Relaxed point defects in SiIr3Mo3 (P63/m)

Each is one defect in a periodic cell, named by the atoms that it adds and removes. Nearby atoms may have rearranged, and its site needn't be the most stable one. Unless it was free, the lattice is the bulk crystal's, which may come from another functional.

One interstitial H atom (HIr18Mo18Si6), relaxed in r2SCAN+rVV10 with the lattice free:
43
Lattice="7.2777 0.0006 4.4058 -3.6366 -6.3064 -8.8161 -3.6342 6.3081 -8.8184" pbc="T T T"
Mo -4.192 -0.682 -14.357
Si -3.642 -2.11 -12.167
Ir -1.042 -1.166 -12.153
Mo -3.08 0.65 -12.154
Mo -2.109 -2.345 -9.963
Ir -1.549 0.338 -9.955
Ir 1.071 1.175 -9.95
Si -3.563 2.189 -9.968
Mo -0.942 3.008 -9.953
Ir 0.487 -1.495 -9.95
Ir -3.151 4.792 -9.942
Mo 0.955 -3.011 -7.755
Ir -1.071 -1.177 -7.751
Ir 1.537 -0.332 -7.751
Ir -0.485 1.501 -7.753
Mo -1.514 -3.976 -7.747
Mo -3.056 0.69 -7.745
Mo 2.141 2.326 -7.735
Mo -2.668 3.307 -7.723
Si 0.011 4.199 -7.742
Ir -2.093 5.978 -7.747
Ir 0.475 -1.515 -5.554
Mo 3.09 -0.714 -5.581
Ir 1.022 1.171 -5.57
Ir 2.092 -5.98 -5.539
Si -0.005 -4.214 -5.543
Mo 2.674 -3.307 -5.546
Mo -2.12 -2.339 -5.537
Ir -1.546 0.322 -5.538
Mo -0.978 2.999 -5.546
Mo 1.521 3.966 -5.537
H 2.543 0.72 -4.279
Mo 0.973 -3.008 -3.362
Ir 3.153 -4.796 -3.339
Si 3.658 -2.11 -3.337
Ir -1.057 -1.181 -3.336
Ir 1.523 -0.361 -3.306
Ir -0.497 1.509 -3.334
Mo 2.1 2.388 -3.334
Mo 3.08 -0.67 -1.121
Ir 1.051 1.176 -1.124
Si 3.624 2.093 -1.137
Mo 4.195 0.66 1.071
